Relaxed structures: Ga5P3Se3

In Ga5P3Se3, one Se atom in 9 (2-fold site) was replaced by S, As or Te. All runs used one cell of 33 atoms, in which the atoms and the lattice relaxed.

Ga5P3Se3 (Pm), relaxed in r2SCAN:
{"group": "Pm", "cell": {"a": 3.858, "b": 11.583, "c": 5.511, "beta": 90.02}, "sites": [["Ga", "1a", 0, 0, 0.0001], ["Ga", "2c", 0, 0.3366, 0.9916], ["Ga", "2c", 0.5, 0.1632, 0.5031], ["P", "1a", 0.5001, 0, 0.2486], ["P", "2c", 0.0001, 0.1667, 0.7508], ["Se", "1b", 0.9996, 0.5, 0.7409], ["Se", "2c", 0.5001, 0.3411, 0.2694]]}

Ga5P3Se3 (Pm), relaxed in PBEsol:
{"group": "Pm", "cell": {"a": 3.84, "b": 11.521, "c": 5.475, "beta": 90.03}, "sites": [["Ga", "1a", 0, 0, 0.9996], ["Ga", "2c", 0, 0.3376, 0.992], ["Ga", "2c", 0.5, 0.1644, 0.5024], ["P", "1a", 0.5001, 0, 0.2486], ["P", "2c", 0.0001, 0.1673, 0.7513], ["Se", "1b", 0.9995, 0.5, 0.7327], ["Se", "2c", 0.5001, 0.3453, 0.2737]]}

Ga5P3Se3 (started in Pm), relaxed in HSE06:
{"group": "Pmm2", "cell": {"a": 3.867, "b": 11.603, "c": 5.528}, "sites": [["Ga", "1c", 0.5, 0, 0.0001], ["Ga", "2g", 0, 0.1633, 0.4971], ["Ga", "2h", 0.5, 0.3366, 0.0079], ["P", "1a", 0, 0, 0.7515], ["P", "2h", 0.5, 0.1668, 0.2492], ["Se", "1d", 0.5, 0.5, 0.258], ["Se", "2g", 0, 0.3408, 0.7313]]}

S substituting for Se (2-fold site) in Ga5P3Se3 (Pm), 1 in 9, relaxed in r2SCAN:
33
Lattice="-3.8554 0 -5.5078 7.7076 0 -5.5056 0 -11.531 0" pbc="T T T"
Ga 3.85 -7.6 -10.961
Ga 3.85 -3.931 -10.961
Ga 3.851 0 -11.009
S 3.851 -5.765 -9.7
P 3.853 -9.584 -9.642
P 3.853 -1.947 -9.642
Ga 1.928 -9.641 -8.275
Ga 1.928 -1.89 -8.275
Se 1.93 -7.58 -6.99
Se 5.776 -7.577 -6.989
Se 1.93 -3.951 -6.99
Se 5.776 -3.954 -6.989
P -1.929 0 -6.87
P 1.929 0 -6.875
P 5.779 0 -6.873
Ga 0.002 -7.646 -5.461
Ga 3.853 -7.646 -5.457
Ga 0.002 -3.885 -5.461
Ga 3.853 -3.885 -5.457
Ga 0.001 0 -5.506
Ga 3.853 0 -5.503
P 0 -9.606 -4.132
P 3.853 -9.606 -4.128
Se -0.021 -5.765 -4.067
Se 3.87 -5.765 -4.064
P 0 -1.925 -4.132
P 3.853 -1.925 -4.128
Ga -1.928 -9.639 -2.768
Ga 1.924 -9.643 -2.764
Ga -1.928 -1.892 -2.768
Ga 1.924 -1.888 -2.764
Se 1.928 -7.582 -1.479
Se 1.928 -3.949 -1.479

S substituting for Se (2-fold site) in Ga5P3Se3 (Pm), 1 in 9, relaxed in PBEsol:
33
Lattice="-3.8392 0 -5.473 7.674 0 -5.47 0 -11.4732 0" pbc="T T T"
Ga 3.833 -7.551 -10.894
Ga 3.833 -3.922 -10.894
Ga 3.833 0 -10.935
P 3.835 -9.529 -9.584
S 3.833 -5.737 -9.599
P 3.835 -1.944 -9.584
Ga 1.919 -9.579 -8.218
Ga 1.919 -1.894 -8.218
Se 1.921 -7.495 -6.968
Se 5.75 -7.493 -6.967
Se 1.921 -3.978 -6.968
Se 5.75 -3.98 -6.967
P -1.921 0 -6.826
P 1.92 0 -6.831
P 5.754 0 -6.829
Ga 0.001 0 -5.468
Ga 3.836 0 -5.464
Ga 0.002 -7.595 -5.428
Ga 3.836 -7.596 -5.424
Ga 0.002 -3.878 -5.428
Ga 3.836 -3.877 -5.424
P 0 -9.551 -4.108
P 3.836 -9.551 -4.103
P 0 -1.922 -4.108
P 3.836 -1.922 -4.103
Se -0.023 -5.737 -3.997
Se 3.852 -5.737 -3.994
Ga -1.92 -9.577 -2.747
Ga 1.916 -9.582 -2.742
Ga -1.92 -1.896 -2.747
Ga 1.916 -1.891 -2.742
Se 1.921 -7.497 -1.493
Se 1.921 -3.976 -1.493

S substituting for Se (2-fold site) in Ga5P3Se3 (Pm), 1 in 9, relaxed in HSE06:
33
Lattice="-3.8642 0 -5.5254 7.7279 0 -5.525 0 -11.5513 0" pbc="T T T"
Ga 3.861 -7.614 -11.002
Ga 3.861 -3.937 -11.002
Ga 3.862 0 -11.045
P 3.864 -9.6 -9.675
S 3.863 -5.776 -9.743
P 3.864 -1.951 -9.675
Ga 1.934 -9.656 -8.302
Ga 1.934 -1.895 -8.302
Se 1.935 -7.598 -7.009
Se 5.791 -7.595 -7.009
Se 1.935 -3.953 -7.009
Se 5.791 -3.956 -7.009
P -1.933 0 -6.892
P 1.934 0 -6.897
P 5.794 0 -6.896
Ga 0.003 -7.659 -5.481
Ga 3.863 -7.659 -5.478
Ga 0.003 -3.893 -5.481
Ga 3.863 -3.892 -5.478
Ga 0.002 0 -5.523
Ga 3.863 0 -5.52
P 0.001 -9.622 -4.145
P 3.863 -9.622 -4.142
Se -0.018 -5.776 -4.086
Se 3.881 -5.776 -4.084
P 0.001 -1.929 -4.145
P 3.863 -1.929 -4.142
Ga -1.933 -9.655 -2.776
Ga 1.93 -9.659 -2.772
Ga -1.933 -1.896 -2.776
Ga 1.93 -1.892 -2.772
Se 1.933 -7.6 -1.48
Se 1.933 -3.952 -1.48

As substituting for Se (2-fold site) in Ga5P3Se3 (Pm), 1 in 9, relaxed in r2SCAN:
33
Lattice="-3.8353 0 -5.5206 7.6633 0 -5.5157 0 -11.6416 0" pbc="T T T"
Ga 3.826 0 -11.029
Ga 3.834 -7.687 -10.935
Ga 3.834 -3.955 -10.935
P 3.831 -9.71 -9.674
P 3.831 -1.931 -9.674
As 3.918 -5.821 -9.457
Ga 1.925 -9.751 -8.295
Ga 1.925 -1.891 -8.295
Se 1.919 -7.67 -6.994
Se 5.763 -7.702 -6.997
Se 1.919 -3.972 -6.994
Se 5.763 -3.94 -6.997
P 1.915 0 -6.889
P 5.752 0 -6.893
Ga -0.034 -7.752 -5.503
Ga 3.851 -7.745 -5.476
Ga -0.034 -3.89 -5.503
Ga 3.851 -3.897 -5.476
Ga -0.013 0 -5.531
Ga 3.839 0 -5.518
P -0.012 -9.708 -4.159
P -0.012 -1.934 -4.159
P 3.835 -9.707 -4.142
Se -0.21 -5.821 -4.135
Se 3.971 -5.821 -4.103
P 3.835 -1.935 -4.142
Ga -1.926 -9.757 -2.779
Ga 1.907 -9.75 -2.786
Ga -1.926 -1.885 -2.779
Ga 1.907 -1.892 -2.786
Se 1.898 -7.686 -1.516
Se 1.898 -3.956 -1.516
P 1.906 0 -1.387

As substituting for Se (2-fold site) in Ga5P3Se3 (Pm), 1 in 9, relaxed in PBEsol:
33
Lattice="-3.8223 0 -5.4746 7.6313 0 -5.4655 0 -11.5808 0" pbc="T T T"
Ga 3.811 0 -10.921
Ga 3.828 -7.625 -10.815
Ga 3.828 -3.956 -10.815
P 3.817 -9.651 -9.583
P 3.817 -1.93 -9.583
As 4.053 -5.79 -9.293
Ga 1.912 -9.68 -8.219
Ga 1.912 -1.9 -8.219
Se 1.919 -7.558 -6.977
Se 1.919 -4.023 -6.977
Se 5.752 -7.614 -6.931
Se 5.752 -3.967 -6.931
P 1.902 0 -6.831
P 5.735 0 -6.828
Ga -0.041 -7.699 -5.483
Ga -0.041 -3.882 -5.483
Ga -0.023 0 -5.487
Ga 3.822 0 -5.47
Ga 3.827 -7.683 -5.422
Ga 3.827 -3.898 -5.422
P -0.019 -9.647 -4.138
P 3.816 -9.649 -4.112
Se -0.355 -5.79 -4.089
P -0.019 -1.934 -4.138
P 3.816 -1.932 -4.112
Se 3.937 -5.79 -4.006
Ga 1.89 -9.687 -2.768
Ga 1.89 -1.894 -2.768
Ga -1.913 -9.687 -2.743
Ga -1.913 -1.894 -2.743
Se 1.879 -7.602 -1.54
Se 1.879 -3.978 -1.54
P 1.891 0 -1.382

As substituting for Se (2-fold site) in Ga5P3Se3 (Pm), 1 in 9, relaxed in HSE06:
33
Lattice="-3.838 0 -5.5401 7.6752 0 -5.5396 0 -11.6608 0" pbc="T T T"
Ga 3.835 0 -11.073
Ga 3.844 -7.699 -10.988
Ga 3.844 -3.962 -10.988
P 3.839 -9.725 -9.715
P 3.839 -1.936 -9.715
As 3.858 -5.83 -9.495
Ga 1.933 -9.765 -8.325
Ga 1.933 -1.895 -8.325
Se 1.921 -7.692 -7.011
Se 5.771 -7.711 -7.036
Se 1.921 -3.969 -7.011
Se 5.771 -3.949 -7.036
P 1.922 0 -6.916
P 5.761 0 -6.922
Ga -0.031 -7.763 -5.517
Ga 3.864 -7.757 -5.505
Ga -0.031 -3.898 -5.517
Ga 3.864 -3.904 -5.505
Ga -0.007 0 -5.55
Ga 3.847 0 -5.538
P -0.008 -9.724 -4.172
P 3.844 -9.72 -4.16
P -0.008 -1.936 -4.172
P 3.844 -1.941 -4.16
Se -0.201 -5.83 -4.149
Se 4.005 -5.83 -4.133
Ga -1.928 -9.771 -2.789
Ga 1.913 -9.763 -2.793
Ga -1.928 -1.889 -2.789
Ga 1.913 -1.898 -2.793
Se 1.905 -7.702 -1.515
Se 1.905 -3.959 -1.515
P 1.912 0 -1.392

Te substituting for Se (2-fold site) in Ga5P3Se3 (Pm), 1 in 9, relaxed in r2SCAN:
33
Lattice="-3.8658 0 -5.5252 7.7281 0 -5.5228 0 -11.6839 0" pbc="T T T"
Ga 3.871 -7.842 -11.014
Ga 3.871 -3.842 -11.014
P 3.864 -9.78 -9.668
P 3.864 -1.904 -9.668
Te 3.857 -5.842 -9.474
Ga 1.927 -9.796 -8.307
Ga 1.927 -1.888 -8.307
Se 1.921 -7.739 -7.002
Se 5.807 -7.746 -7.007
Se 1.921 -3.945 -7.002
Se 5.807 -3.938 -7.007
P 1.928 0 -6.897
P 5.798 0 -6.896
Ga -0.01 -7.764 -5.474
Ga 3.865 -7.763 -5.48
Ga -0.01 -3.92 -5.474
Ga 3.865 -3.921 -5.48
Ga -0.004 0 -5.527
Ga 3.865 0 -5.53
P 3.866 -9.744 -4.156
P 3.866 -1.94 -4.156
P -0.003 -9.744 -4.15
Se 0.027 -5.842 -4.12
Se 3.83 -5.842 -4.125
P -0.003 -1.94 -4.15
Ga -1.933 -9.801 -2.784
Ga 1.936 -9.792 -2.789
Ga -1.933 -1.883 -2.784
Ga 1.936 -1.892 -2.789
Se 1.933 -7.731 -1.496
Se 1.933 -3.953 -1.496
P 1.934 0 -1.382
Ga 0.002 0 -0.008

Te substituting for Se (2-fold site) in Ga5P3Se3 (Pm), 1 in 9, relaxed in PBEsol:
33
Lattice="-3.8476 0 -5.4899 7.6903 0 -5.4865 0 -11.6175 0" pbc="T T T"
Ga 3.851 -7.784 -10.945
Ga 3.851 -3.833 -10.945
P 3.845 -9.716 -9.607
P 3.845 -1.901 -9.607
Te 3.833 -5.809 -9.366
Ga 1.917 -9.725 -8.249
Ga 1.917 -1.892 -8.249
Se 5.779 -7.65 -6.986
Se 1.912 -7.644 -6.981
Se 1.912 -3.973 -6.981
Se 5.779 -3.967 -6.986
P 1.918 0 -6.853
P 5.77 0 -6.851
Ga -0.005 0 -5.488
Ga 3.845 0 -5.491
Ga -0.011 -7.709 -5.441
Ga 3.847 -7.707 -5.447
Ga -0.011 -3.909 -5.441
Ga 3.847 -3.911 -5.447
P -0.003 -9.682 -4.125
P 3.847 -9.681 -4.132
Se 3.813 -5.809 -4.052
P -0.003 -1.935 -4.125
P 3.847 -1.937 -4.132
Se 0.021 -5.809 -4.047
Ga -1.924 -9.731 -2.762
Ga 1.927 -9.721 -2.767
Ga -1.924 -1.886 -2.762
Ga 1.927 -1.896 -2.767
Se 1.923 -7.638 -1.509
Se 1.923 -3.979 -1.509
P 1.925 0 -1.373
Ga 0.003 0 -0.006

Te substituting for Se (2-fold site) in Ga5P3Se3 (Pm), 1 in 9, relaxed in HSE06:
33
Lattice="-3.873 0 -5.5401 7.7454 0 -5.5397 0 -11.7048 0" pbc="T T T"
Ga 3.88 -7.853 -11.046
Ga 3.88 -3.851 -11.046
P 3.873 -9.796 -9.696
P 3.873 -1.909 -9.696
Te 3.871 -5.852 -9.502
Ga 1.932 -9.812 -8.329
Ga 1.932 -1.892 -8.329
Se 1.928 -7.756 -7.022
Se 5.819 -7.762 -7.025
Se 1.928 -3.949 -7.022
Se 5.819 -3.943 -7.025
P 1.933 0 -6.917
P 5.812 0 -6.917
Ga -0.008 -7.777 -5.494
Ga 3.874 -7.776 -5.5
Ga -0.008 -3.928 -5.494
Ga 3.874 -3.929 -5.5
Ga -0.003 0 -5.542
Ga 3.874 0 -5.546
P -0.002 -9.761 -4.162
P 3.875 -9.76 -4.168
P -0.002 -1.944 -4.162
P 3.875 -1.945 -4.168
Se 0.027 -5.852 -4.138
Se 3.844 -5.852 -4.143
Ga -1.936 -9.816 -2.79
Ga 1.94 -9.808 -2.796
Ga -1.936 -1.888 -2.79
Ga 1.94 -1.897 -2.796
Se 1.935 -7.75 -1.496
Se 1.935 -3.954 -1.496
P 1.938 0 -1.386
Ga 0.002 0 -0.007
